Relaxed structures from a DFT study of these cases:
- solid C10H32Si6 (SMILES C[SiH]1[Si](C)(C)[Si](C)(C)[SiH](C)[Si](C)(C)[Si]1(C)C); molecular crystal, 2 formula units per primitive cell
- gaseous C10H32Si6 (SMILES C[SiH]1[Si](C)(C)[Si](C)(C)[SiH](C)[Si](C)(C)[Si]1(C)C); 2 formula units per primitive cell

They can include metastable forms, forms that only their symmetry keeps from distorting, and reference structures, such as a clean host or a free molecule. Many lattices were held, and may come from another functional.

The crystal (C10H32Si6), relaxed in rev-vdW-DF2 with the lattice free:
{"group": "P2_1/c", "cell": {"a": 6.641, "b": 15.669, "c": 10.842, "beta": 115.3}, "sites": [["C", "4e", 0.0089, 0.1413, 0.7235], ["C", "4e", 0.0481, 0.6045, 0.1521], ["C", "4e", 0.2889, 0.6803, 0.537], ["C", "4e", 0.3991, 0.2427, 0.0876], ["C", "4e", 0.4992, 0.5245, 0.1955], ["H", "4e", 0.0395, 0.698, 0.7354], ["H", "4e", 0.0467, 0.0609, 0.4331], ["H", "4e", 0.062, 0.1234, 0.3], ["H", "4e", 0.074, 0.0353, 0.9407], ["H", "4e", 0.0891, 0.662, 0.1087], ["H", "4e", 0.0902, 0.163, 0.6594], ["H", "4e", 0.139, 0.7083, 0.455], ["H", "4e", 0.1441, 0.6066, 0.8425], ["H", "4e", 0.2352, 0.627, 0.5821], ["H", "4e", 0.2954, 0.2246, 0.1403], ["H", "4e", 0.2963, 0.2178, 0.4988], ["H", "4e", 0.3357, 0.0026, 0.23], ["H", "4e", 0.3653, 0.7296, 0.616], ["H", "4e", 0.4264, 0.0259, 0.6179], ["H", "4e", 0.4621, 0.7175, 0.8426], ["H", "4e", 0.4759, 0.0815, 0.3564], ["Si", "4e", 0.2042, 0.0699, 0.8667], ["Si", "4e", 0.3111, 0.5515, 0.2819], ["Si", "4e", 0.4931, 0.6443, 0.4675]]}

A free molecule (10 C, 32 H and 6 Si atoms), relaxed in rev-vdW-DF2:
48
pbc="F F F"
H -2.018 -0.891 -3.707
H -2.891 0.654 -3.562
H -3.57 -0.824 -2.837
H 2.018 0.891 3.707
H 2.891 -0.654 3.562
H 3.57 0.824 2.837
H 0.909 -2.54 -1.373
H 0.075 -3.968 -0.718
H -0.492 -3.226 -2.234
H -3.586 -2.243 0.636
H -2.681 -3.778 0.614
H -3.344 -3.114 -0.898
H 0.681 3.539 -2.975
H -0.926 3.547 -2.204
H -0.68 2.686 -3.743
H 2.342 0.966 -3.138
H 1.826 -0.544 -2.352
H 1 0.021 -3.826
H -0.681 -3.539 2.975
H 0.926 -3.547 2.204
H 0.68 -2.686 3.743
H -2.342 -0.966 3.138
H -1.826 0.544 2.352
H -1 -0.021 3.826
H -0.909 2.54 1.373
H -0.075 3.968 0.718
H 0.492 3.226 2.234
H 3.586 2.243 -0.636
H 2.681 3.778 -0.614
H 3.344 3.114 0.898
H -2.6 0.93 -0.54
H 2.6 -0.93 0.54
C -2.635 -0.277 -3.032
C 2.635 0.277 3.032
C -0.078 -3.007 -1.236
C -2.868 -2.845 0.059
C -0.215 2.929 -2.773
C 1.465 0.35 -2.882
C 0.215 -2.929 2.773
C -1.465 -0.35 2.882
C 0.078 3.007 1.236
C 2.868 2.845 -0.059
Si -1.701 0.088 -1.414
Si 1.701 -0.088 1.414
Si -1.246 -1.896 -0.233
Si 0.244 1.348 -1.824
Si -0.244 -1.348 1.824
Si 1.246 1.896 0.233
